Relaxed structures from a DFT study of an O vacancy near the interface of amorphous HfO2 on amorphous InGaZn4O7

They can include metastable forms and reference structures, such as a clean host or a free molecule. Learned potentials proposed many of the starting structures, and made any amorphous part.

A periodic cell (Ga11Hf40In11O156Zn44, charge +2), relaxed in r2SCAN:
262
Lattice="11 0 0 0 11 0 0 0 26.5684" pbc="T T T"
O 4.314 8.629 0.133
O 2.923 6.47 0.637
O 10.957 7.123 0.58
In 1.677 2.515 0.79
O 6.72 8.919 0.875
O 9.69 9.503 0.86
Zn 0.103 10.842 1.043
Zn 7.313 7.055 1.121
Zn 5.666 1.734 1.219
O 1.347 4.457 1.416
O 6.134 5.473 1.401
Zn 2.721 8.342 1.381
O 5.133 10.906 1.522
O 1.768 9.95 1.558
In 7.922 10.439 1.599
O 0.088 1.632 2.029
Zn 4.392 6.076 1.96
Zn 3.288 10.991 2.119
Zn 10.178 7.967 2.185
O 2.808 1.867 2.423
Zn 5.416 9.09 2.518
O 8.948 4.04 2.661
Zn 6.968 4.25 2.672
O 5.705 2.83 2.773
O 8.443 7.202 2.769
O 8.503 0.894 2.917
Ga 9.577 2.37 2.855
O 4.056 7.798 2.894
Zn 1.541 5.148 3.163
O 6.938 9.812 3.549
O 3.565 5.365 3.624
Zn 1.169 1.788 3.733
In 3.86 3.189 3.724
O 0.207 6.51 3.663
O 10.251 9.169 3.887
O 4.082 10.511 3.922
In 9.07 5.673 4.082
Zn 5.839 0.254 4.325
Zn 9.616 0.025 4.355
O 1.803 3.535 4.372
Zn 8.154 8.62 4.432
O 10.223 1.935 4.647
O 7.111 4.781 4.601
Ga 3.56 7.027 4.648
Ga 0.414 8 4.753
O 2.214 8.425 4.891
Ga 2.854 10.126 5.148
O 1.59 0.485 5.209
O 4.923 2.016 5.177
Zn 6.346 3.278 5.473
O 8.175 7.138 5.663
O 5.001 7.407 5.743
Zn 1.056 4.642 5.81
O 10.043 4.963 5.84
Zn 6.458 6.1 5.95
O 8.78 10.309 5.952
Zn 9.555 3.092 6.116
O 2.364 6.046 6.212
O 6.167 10.805 6.313
O 10.976 7.863 6.543
Ga 0.923 1.336 6.647
Zn 5.563 8.969 6.713
Zn 4.677 1 6.781
O 7.779 2.417 6.758
Ga 7.785 0.499 6.946
O 5.387 4.553 6.872
O 3.613 10.255 6.874
O 0.503 3.065 6.959
Zn 10.071 9.521 7.189
In 9.394 6.523 7.293
O 10.576 0.433 7.532
Zn 3.756 5.395 7.453
Zn 1.669 7.353 7.642
O 7.698 5.461 8.082
O 5.099 1.972 8.414
In 6.566 3.644 8.391
O 6.215 8.359 8.434
O 1.981 1.066 8.453
Ga 2.676 10.3 8.469
O 1.333 9.11 8.615
Zn 0.702 4.007 8.681
O 10.849 5.76 8.687
O 9.279 8.44 8.678
O 7.68 0.304 8.78
O 3.37 6.955 8.755
O 2.643 4.252 8.878
Ga 0.117 1.025 9.19
Zn 3.324 2.497 9.16
Zn 5.683 0.553 9.573
In 6.765 6.48 9.626
Zn 4.551 8.29 9.684
O 4.069 10.264 9.707
O 10.866 2.677 9.812
In 7.619 9.377 9.833
O 5.31 4.948 10.032
In 10.812 8.952 10.133
O 7.299 3.157 10.405
In 3.267 5.622 10.443
Ga 10.35 5.968 10.448
O 10.363 10.954 10.405
Zn 8.123 1.378 10.53
O 8.508 6.166 10.861
O 6.224 8.041 10.932
O 3.918 2.088 10.981
O 0.558 7.245 10.996
O 6.761 0.05 11.101
Zn 5.499 3.418 11.356
O 8.974 8.994 11.463
Zn 8.461 4.319 11.602
O 3.744 7.403 11.57
O 10.506 4.595 11.679
In 3.554 10.998 11.693
Zn 10.791 2.642 11.752
O 1.713 10.039 11.886
Zn 2.015 8.149 12.098
O 2.436 4.731 12.164
Zn 9.621 10.687 12.249
O 9.095 1.613 12.264
Zn 2.722 2.72 12.443
Zn 8.34 7.471 12.516
Ga 5.204 7.98 12.634
O 4.874 9.796 12.754
O 1.017 1.88 12.989
Zn 6.539 10.81 13.03
Zn 0.611 5.48 13.085
O 5.156 3.998 13.187
O 6.607 7.008 13.387
O 3.785 1.016 13.498
O 8.22 4.112 13.506
O 1.492 7.171 13.667
Zn 1.135 10.908 13.711
Zn 3.5 4.984 13.83
O 9.595 6.684 13.828
O 6.609 1.635 13.851
Ga 8.335 2.298 13.897
Zn 6.528 5.095 13.933
O 10.299 9.976 13.897
Zn 10.799 8.111 14.325
O 7.293 9.556 14.3
O 2.942 3.171 14.447
O 10.957 4.296 14.606
O 4.574 8.076 14.633
Hf 4.858 2.252 14.736
Zn 4.158 10.276 14.68
O 2.277 9.732 14.859
Hf 1.107 2.684 15.034
O 9.411 1.542 15.184
Hf 9.292 5.272 15.305
Hf 2.621 7.708 15.371
Hf 8.851 10.286 15.436
O 3.056 5.741 15.532
Hf 6.586 7.836 15.538
O 1.038 0.828 15.611
O 7.276 5.881 15.59
O 4.813 0.68 16.037
O 5.074 3.796 16.066
O 0.691 7.868 16.106
O 8.2 3.741 16.172
O 8.535 8.317 16.152
O 7.618 0.426 16.581
O 10.351 9.94 16.695
O 1.81 3.303 16.839
Hf 1.398 10.241 16.888
O 5.421 6.57 17.026
O 5.899 9.103 16.991
O 9.811 5.979 17.081
O 2.987 8.753 17.118
Hf 8.763 2.088 17.219
Hf 3.35 4.642 17.238
Hf 6.606 4.715 17.366
Hf 10.218 7.944 17.525
Hf 5.882 0.055 17.695
O 1.96 0.674 18.117
O 10.237 3.481 18.069
Hf 4.507 7.913 18.19
O 10.142 0.991 18.319
O 7.258 2.849 18.313
O 2.996 6.261 18.423
Hf 0.897 2.272 18.532
O 4.902 4.277 18.53
O 0.587 9.202 18.634
O 7.693 5.818 18.726
O 8.856 8.641 18.968
O 4.729 9.884 18.979
O 7.449 0.251 19.068
O 5.116 1.501 19.238
O 2.307 3.82 19.21
Hf 9.568 5.095 19.182
O 0.173 6.642 19.214
Hf 9.303 10.615 19.613
O 5.615 7.404 19.862
Hf 4.18 3.25 20.125
Hf 1.777 5.652 20.147
Hf 7.179 1.999 20.325
Hf 7.659 7.666 20.293
O 8.622 3.617 20.408
O 0.582 1.991 20.514
Hf 1.117 8.864 20.483
Hf 4.374 10.994 20.585
O 2.412 10.367 20.669
O 10.901 4.64 20.79
O 2.662 7.526 20.776
O 8.935 1.128 20.896
O 8.924 6.36 20.968
O 10.83 10.361 21.046
O 5.899 3.441 21.128
O 3.332 1.705 21.174
O 3.482 4.899 21.293
O 8.307 9.521 21.317
O 6.149 0.546 21.503
Hf 9.988 2.749 21.592
Hf 4.678 7.361 21.72
Hf 1.569 0.812 21.894
O 4.751 9.428 21.872
O 10.93 7.918 22.047
O 6.72 7.929 22.174
O 1.348 5.835 22.378
Hf 10.146 5.889 22.515
O 5.684 5.885 22.739
Hf 6.642 9.984 22.686
O 7.814 2.534 22.766
O 1.556 3.017 22.846
Hf 9.923 9.873 22.904
O 10.79 1.089 23.028
Hf 6.471 4.061 23.01
O 1.431 9.691 23.005
Hf 2.768 4.466 23.189
O 10.214 3.922 23.258
O 3.575 7.438 23.412
O 8.217 5.466 23.495
Hf 1.528 7.646 23.451
O 4.545 3.43 23.603
O 8.264 10.863 23.64
O 2.539 0.834 23.726
O 8.835 8.254 23.807
Hf 7.09 7.084 24.144
O 5.697 0.638 24.363
O 10.936 6.726 24.498
O 6.071 8.921 24.51
Hf 0.347 2.493 24.554
Hf 7.703 1.513 24.665
Hf 4.028 1.828 24.827
O 2.42 5.702 24.805
O 10.713 9.736 24.828
O 7.048 3.555 25.036
Zn 9.01 4.199 24.974
Hf 1.788 10.414 24.987
O 9.446 2.109 25.253
O 5.588 6.164 25.344
O 2.066 8.414 25.295
O 2.273 2.99 25.372
Hf 3.874 7.166 25.462
Hf 9.838 8.105 25.679
O 10.86 4.173 25.753
O 3.596 0.046 25.869
O 8.191 6.967 25.945
O 0.83 0.923 26.037
Hf 5.503 10.167 26.091
Zn 5.79 4.428 26.288
Hf 1.051 5.649 26.377
O 7.135 0.612 26.539
O 4.758 2.773 26.462

A periodic cell (Ga11Hf40In11O156Zn44), relaxed in r2SCAN:
262
Lattice="11 0 0 0 11 0 0 0 26.5684" pbc="T T T"
O 4.323 8.613 0.114
O 2.921 6.461 0.648
O 10.933 7.094 0.56
O 9.693 9.488 0.849
In 1.689 2.464 0.863
O 6.735 8.943 0.88
Zn 7.328 7.07 1.118
Zn 0.117 10.811 1.076
Zn 5.615 1.713 1.236
O 6.158 5.502 1.363
Zn 2.773 8.342 1.424
O 1.332 4.429 1.457
O 1.793 9.938 1.546
In 7.94 10.458 1.594
O 5.081 10.889 1.561
Zn 4.421 6.068 1.957
O 0.124 1.592 2.068
Zn 10.177 7.933 2.185
Zn 3.262 10.95 2.285
O 2.802 1.846 2.522
Zn 5.478 9.088 2.518
O 5.656 2.975 2.631
O 8.984 4.032 2.657
Zn 7.01 4.298 2.666
O 8.443 7.169 2.762
O 8.511 0.898 2.912
Ga 9.607 2.361 2.854
O 4.135 7.809 2.865
Zn 1.547 5.151 3.206
O 3.559 5.395 3.601
O 0.178 6.506 3.643
O 6.948 9.825 3.6
In 3.914 3.227 3.744
Zn 1.19 1.783 3.861
O 10.208 9.162 3.886
In 9.134 5.64 4.128
O 3.982 10.567 4.098
Zn 9.565 0.011 4.392
Zn 5.788 0.196 4.43
O 1.867 3.551 4.419
Zn 8.148 8.539 4.374
O 10.271 1.908 4.612
O 7.159 4.84 4.579
Ga 3.605 7.052 4.646
O 2.191 8.422 4.638
Ga 0.404 7.998 4.748
O 5.107 2.068 5.088
Ga 2.699 10.123 5.284
Zn 6.497 3.331 5.504
O 5.118 7.401 5.65
O 8.325 7.127 5.653
Zn 1.165 4.639 5.921
O 10.155 4.928 5.876
Zn 6.563 6.121 6.048
O 8.873 10.437 6.088
Zn 9.736 3.015 6.196
O 2.479 6.115 6.222
Ga 1.319 1.221 6.439
O 6.028 10.855 6.417
O 0.12 7.937 6.564
O 7.876 2.432 6.747
Zn 5.4 8.978 6.734
Zn 4.711 1.315 6.812
O 0.644 2.923 6.926
O 5.435 4.532 6.865
O 3.354 9.469 6.943
Ga 7.702 0.525 6.968
In 9.535 6.562 7.323
Zn 10.205 9.59 7.275
O 2.921 1.14 7.477
Zn 3.787 5.318 7.484
Zn 2.057 7.704 7.524
O 0.212 0.263 7.619
O 7.709 5.525 7.992
O 6.39 8.351 8.339
In 6.651 3.678 8.432
O 5.309 2.053 8.526
Ga 2.706 10.475 8.505
Zn 0.727 3.867 8.684
O 10.758 5.557 8.725
O 9.434 8.422 8.71
O 7.734 0.293 8.772
O 3.557 6.908 8.826
O 2.682 4.175 8.88
O 1.535 9.075 8.873
Zn 3.343 2.359 9.197
Ga 0.271 0.935 9.347
Zn 4.673 8.385 9.439
In 6.788 6.488 9.591
O 4.24 10.274 9.635
Zn 5.769 0.586 9.678
O 10.705 2.602 9.767
In 7.746 9.37 9.786
O 2.05 0.783 9.862
O 5.404 4.921 10.038
In 10.966 8.955 10.268
O 10.141 10.909 10.347
Zn 8.319 1.364 10.433
O 7.41 3.128 10.427
In 3.342 5.532 10.443
Ga 10.332 5.906 10.453
O 6.094 8.02 10.849
O 8.48 6.136 10.871
O 4.103 2.113 11.037
O 6.947 0 11.119
O 0.555 7.128 11.067
Zn 5.602 3.371 11.36
O 8.979 8.888 11.484
In 3.331 10.996 11.543
Zn 8.454 4.285 11.635
Zn 10.808 2.611 11.725
O 10.454 4.543 11.715
O 1.592 9.81 11.948
O 2.319 4.613 12.07
O 3.731 6.922 12.081
Zn 2.07 7.965 12.157
Zn 9.47 10.637 12.235
O 9.123 1.605 12.302
Zn 2.762 2.683 12.388
Zn 8.325 7.405 12.521
Ga 5.194 7.971 12.548
O 4.732 9.757 12.602
O 1.035 1.834 12.97
Zn 6.404 10.793 12.959
Zn 0.588 5.446 13.063
O 5.153 4.025 13.17
O 6.569 7.06 13.408
O 3.725 0.958 13.467
O 8.188 4.114 13.556
Zn 3.49 5.126 13.623
Zn 1.051 10.873 13.692
O 6.552 1.629 13.798
O 1.397 7.123 13.766
Ga 8.286 2.277 13.857
Zn 6.489 5.119 13.946
O 9.547 6.676 13.871
O 10.208 9.981 13.902
Zn 10.749 8.124 14.328
O 7.166 9.609 14.323
O 2.954 3.222 14.396
O 10.935 4.274 14.632
Zn 4.087 10.273 14.601
Hf 4.811 2.253 14.683
O 4.526 8.221 14.74
O 2.187 9.742 14.887
Hf 1.138 2.696 14.98
O 9.306 1.536 15.2
Hf 9.264 5.258 15.309
O 3.102 5.767 15.446
Hf 2.584 7.727 15.402
Hf 8.758 10.323 15.412
Hf 6.516 7.867 15.532
O 0.97 0.866 15.618
O 7.24 5.907 15.598
O 4.766 0.702 16.029
O 5.082 3.778 16.059
O 8.47 8.351 16.143
O 8.166 3.772 16.225
O 0.642 7.939 16.151
O 7.544 0.454 16.597
O 10.256 9.992 16.686
O 1.823 3.316 16.817
Hf 1.312 10.263 16.871
O 5.365 6.571 17.029
O 5.874 9.106 17.045
Hf 3.363 4.653 17.133
O 9.771 6.01 17.089
Hf 8.719 2.093 17.221
O 2.908 8.773 17.174
Hf 6.577 4.734 17.363
Hf 10.123 7.992 17.497
Hf 5.823 0.073 17.681
O 1.912 0.685 18.11
O 10.22 3.512 18.073
Hf 4.457 7.935 18.19
O 10.107 1.029 18.331
O 7.225 2.865 18.336
O 2.943 6.241 18.354
Hf 0.88 2.3 18.515
O 4.864 4.29 18.513
O 7.66 5.846 18.747
O 0.429 9.287 18.659
O 8.773 8.661 18.961
O 4.682 9.898 18.992
O 7.423 0.266 19.07
O 5.072 1.51 19.237
O 2.269 3.809 19.228
Hf 9.546 5.118 19.178
O 0.155 6.695 19.232
Hf 9.288 10.623 19.598
O 5.576 7.409 19.854
Hf 4.149 3.258 20.096
Hf 1.769 5.674 20.086
Hf 7.157 2.006 20.32
Hf 7.618 7.663 20.281
O 8.595 3.636 20.415
O 0.568 2.007 20.518
Hf 1.07 8.862 20.455
Hf 4.336 0.001 20.588
O 2.37 10.372 20.643
O 2.663 7.557 20.687
O 10.881 4.656 20.776
O 8.915 1.136 20.894
O 8.908 6.383 20.966
O 5.861 3.439 21.127
O 10.811 10.379 21.061
O 3.301 1.712 21.185
O 3.482 4.958 21.245
O 8.289 9.533 21.325
O 6.119 0.547 21.496
Hf 9.967 2.757 21.584
Hf 4.641 7.373 21.7
Hf 1.539 0.805 21.881
O 4.701 9.44 21.893
O 10.899 7.959 22.046
O 6.678 7.951 22.162
O 1.33 5.889 22.343
Hf 10.14 5.891 22.494
O 5.67 5.892 22.7
Hf 6.609 10 22.688
O 7.783 2.536 22.764
O 1.582 3.098 22.903
Hf 9.874 9.884 22.888
O 10.774 1.121 23.019
Hf 6.45 4.07 23
O 1.473 9.706 23.002
Hf 2.784 4.558 23.148
O 10.202 3.931 23.244
O 3.521 7.362 23.388
O 8.194 5.473 23.479
Hf 1.481 7.679 23.459
O 4.523 3.461 23.608
O 8.234 10.875 23.645
O 2.456 0.888 23.747
O 8.793 8.267 23.801
Hf 7.06 7.088 24.124
O 5.676 0.649 24.35
O 10.901 6.726 24.47
O 6.048 8.933 24.509
Hf 0.362 2.491 24.57
Hf 7.677 1.529 24.671
Hf 3.995 1.852 24.815
O 2.386 5.673 24.83
O 10.71 9.699 24.788
Zn 9.003 4.202 24.947
O 7.042 3.568 25.03
Hf 1.776 10.421 24.995
O 9.435 2.107 25.234
O 5.555 6.151 25.304
O 2.065 8.413 25.291
O 2.252 2.952 25.477
Hf 3.839 7.149 25.463
O 10.838 4.17 25.749
Hf 9.818 8.091 25.663
O 3.59 0.041 25.836
O 8.164 6.968 25.924
O 0.79 0.89 26.047
Hf 5.479 10.173 26.093
Zn 5.789 4.425 26.298
O 4.769 2.756 26.43
Hf 1.045 5.605 26.418
O 7.104 0.615 26.546

A periodic cell (Ga11Hf40In11O156Zn44, charge +2), relaxed in HSE06:
262
Lattice="11 0 0 0 11 0 0 0 26.5684" pbc="T T T"
O 4.332 8.629 0.119
O 2.936 6.472 0.623
O 10.972 7.122 0.575
In 1.663 2.519 0.799
O 6.731 8.919 0.875
O 9.701 9.496 0.865
Zn 0.123 10.836 1.045
Zn 7.324 7.048 1.107
Zn 5.643 1.738 1.236
O 1.36 4.462 1.408
O 6.133 5.48 1.397
Zn 2.741 8.35 1.359
O 5.13 10.906 1.516
O 1.78 9.948 1.576
In 7.934 10.434 1.577
O 0.09 1.64 2.031
Zn 4.389 6.081 1.963
Zn 3.289 0.006 2.137
Zn 10.185 7.949 2.187
O 2.8 1.881 2.422
Zn 5.429 9.097 2.496
O 8.936 4.028 2.675
Zn 6.953 4.262 2.683
Ga 9.572 2.361 2.847
O 5.675 2.858 2.771
O 8.456 7.17 2.769
O 8.512 0.88 2.888
O 4.067 7.808 2.891
Zn 1.546 5.148 3.157
O 6.952 9.801 3.545
O 3.563 5.377 3.633
Zn 1.157 1.8 3.748
In 3.851 3.19 3.73
O 0.205 6.499 3.682
O 10.242 9.152 3.905
O 4.072 10.515 3.938
In 9.073 5.649 4.09
Zn 9.583 0.02 4.352
Zn 5.836 0.208 4.355
O 1.809 3.543 4.373
Zn 8.164 8.57 4.381
O 10.209 1.933 4.633
O 7.11 4.78 4.608
Ga 3.574 7.044 4.634
Ga 0.408 7.986 4.768
O 2.21 8.42 4.899
O 1.595 0.495 5.226
O 4.912 2.036 5.182
Ga 2.843 10.125 5.158
Zn 6.339 3.289 5.502
O 8.184 7.125 5.666
O 5.002 7.418 5.74
Zn 1.058 4.633 5.821
O 10.038 4.952 5.845
Zn 6.455 6.106 5.943
O 8.77 10.355 5.969
Zn 9.565 3.074 6.118
O 2.358 6.039 6.24
O 6.157 10.811 6.336
O 10.965 7.858 6.554
Ga 0.941 1.321 6.68
Zn 5.553 8.968 6.747
Zn 4.666 1.015 6.779
O 7.776 2.425 6.782
O 5.4 4.567 6.9
O 3.602 10.259 6.882
Ga 7.768 0.515 6.973
O 0.508 3.049 6.967
Zn 10.034 9.514 7.173
In 9.393 6.503 7.293
Zn 3.752 5.39 7.476
O 10.608 0.406 7.558
Zn 1.685 7.352 7.646
O 7.706 5.465 8.117
O 5.106 1.982 8.417
In 6.569 3.659 8.409
O 1.996 1.058 8.461
O 6.21 8.361 8.464
Ga 2.681 10.293 8.484
O 1.357 9.089 8.634
Zn 0.701 3.994 8.697
O 10.822 5.739 8.702
O 9.252 8.438 8.67
O 7.682 0.297 8.802
O 3.381 6.942 8.787
O 2.644 4.247 8.911
Ga 0.137 1.004 9.21
Zn 3.334 2.494 9.181
Zn 5.674 0.548 9.567
In 6.775 6.481 9.648
Zn 4.549 8.285 9.72
O 4.067 10.264 9.723
O 10.884 2.651 9.826
In 7.601 9.377 9.851
O 5.322 4.956 10.049
In 10.781 8.921 10.087
O 7.297 3.167 10.413
O 10.454 10.913 10.436
In 3.288 5.617 10.462
Ga 10.348 5.963 10.462
Zn 8.089 1.386 10.563
O 8.512 6.162 10.877
O 6.229 8.029 10.948
O 3.931 2.078 10.997
O 0.534 7.261 11
O 6.744 0.048 11.107
Zn 5.5 3.419 11.372
O 8.965 8.997 11.449
Zn 8.476 4.319 11.615
O 3.751 7.401 11.588
In 3.588 0 11.72
O 10.518 4.59 11.681
Zn 10.802 2.632 11.764
O 1.774 10.055 11.95
Zn 2.012 8.153 12.096
O 2.459 4.734 12.174
Zn 9.657 10.667 12.246
O 9.104 1.599 12.266
Zn 2.744 2.722 12.467
Zn 8.351 7.474 12.526
Ga 5.205 7.98 12.656
O 4.89 9.794 12.779
O 1.036 1.898 13.008
Zn 6.546 10.815 13.047
Zn 0.611 5.483 13.103
O 5.174 4.004 13.205
O 6.615 7.017 13.405
O 3.822 1.027 13.512
O 8.233 4.103 13.517
O 1.502 7.179 13.677
Zn 1.157 10.905 13.736
O 9.61 6.678 13.838
O 6.627 1.639 13.86
Ga 8.349 2.292 13.9
Zn 3.511 4.982 13.85
Zn 6.552 5.1 13.947
O 10.307 9.976 13.911
Zn 10.808 8.109 14.343
O 7.314 9.565 14.318
O 2.963 3.168 14.472
O 10.97 4.294 14.623
O 4.582 8.067 14.644
Zn 4.17 10.285 14.704
Hf 4.881 2.263 14.75
O 2.297 9.741 14.904
Hf 1.124 2.684 15.046
O 9.408 1.545 15.197
Hf 9.304 5.272 15.321
Hf 2.63 7.711 15.384
Hf 6.605 7.844 15.547
Hf 8.868 10.291 15.457
O 1.04 0.832 15.623
O 3.062 5.747 15.551
O 7.296 5.889 15.602
O 4.839 0.693 16.051
O 5.09 3.81 16.079
O 0.703 7.878 16.118
O 8.208 3.752 16.19
O 8.555 8.322 16.16
O 7.638 0.429 16.604
O 10.364 9.941 16.717
O 1.82 3.303 16.85
Hf 1.408 10.24 16.904
O 5.449 6.58 17.036
O 5.909 9.111 16.993
O 9.825 5.985 17.091
O 2.999 8.742 17.136
Hf 8.776 2.098 17.23
Hf 3.36 4.64 17.247
Hf 6.618 4.724 17.378
Hf 10.235 7.947 17.54
Hf 5.9 0.061 17.706
O 1.963 0.679 18.124
O 10.25 3.483 18.071
Hf 4.53 7.922 18.192
O 10.147 1.001 18.334
O 7.271 2.852 18.323
O 3.017 6.258 18.435
Hf 0.906 2.276 18.539
O 4.915 4.278 18.535
O 0.606 9.194 18.647
O 7.711 5.828 18.741
O 8.871 8.646 18.978
O 4.747 9.891 18.984
O 7.457 0.255 19.085
O 5.13 1.503 19.247
O 2.326 3.822 19.208
Hf 9.582 5.096 19.192
O 0.187 6.633 19.217
Hf 9.31 10.621 19.624
O 5.634 7.416 19.869
Hf 4.193 3.253 20.128
Hf 1.796 5.66 20.142
Hf 7.191 2.003 20.333
Hf 7.679 7.663 20.295
O 8.637 3.616 20.413
O 0.596 2 20.522
Hf 1.138 8.877 20.497
Hf 4.392 0 20.59
O 2.431 10.376 20.68
O 10.914 4.641 20.794
O 2.674 7.529 20.784
O 8.945 1.131 20.904
O 8.947 6.362 20.968
O 10.843 10.365 21.05
O 5.91 3.443 21.133
O 3.348 1.707 21.175
O 3.487 4.893 21.291
O 8.327 9.523 21.323
O 6.16 0.549 21.508
Hf 9.997 2.748 21.595
Hf 4.699 7.378 21.723
Hf 1.584 0.823 21.895
O 4.773 9.434 21.876
O 10.949 7.921 22.051
O 6.739 7.936 22.173
O 1.361 5.838 22.376
Hf 10.169 5.884 22.508
O 5.703 5.894 22.734
Hf 6.663 9.989 22.686
O 7.819 2.538 22.767
O 1.577 3.02 22.864
Hf 9.937 9.876 22.906
O 10.809 1.092 23.029
Hf 6.484 4.069 23.009
O 1.447 9.69 23.001
Hf 2.783 4.475 23.181
O 10.231 3.922 23.254
O 3.586 7.434 23.407
Hf 1.541 7.646 23.449
O 8.234 5.473 23.49
O 4.554 3.442 23.609
O 8.279 10.867 23.641
O 2.547 0.838 23.726
O 8.85 8.264 23.813
Hf 7.111 7.09 24.14
O 5.712 0.646 24.367
O 10.954 6.728 24.497
O 6.092 8.929 24.503
Hf 0.363 2.491 24.558
Hf 7.712 1.517 24.664
Hf 4.035 1.835 24.828
O 2.436 5.703 24.8
O 10.736 9.729 24.825
O 7.066 3.559 25.027
Zn 9.028 4.195 24.962
Hf 1.804 10.416 24.977
O 9.456 2.117 25.247
O 5.605 6.174 25.335
O 2.087 8.416 25.286
O 2.285 2.977 25.398
Hf 3.888 7.167 25.452
O 10.882 4.171 25.749
Hf 9.856 8.106 25.676
O 3.613 0.045 25.851
O 8.212 6.97 25.939
O 0.842 0.917 26.038
Hf 5.517 10.172 26.084
Zn 5.806 4.434 26.277
O 4.788 2.77 26.447
Hf 1.066 5.649 26.367
O 7.149 0.598 26.532
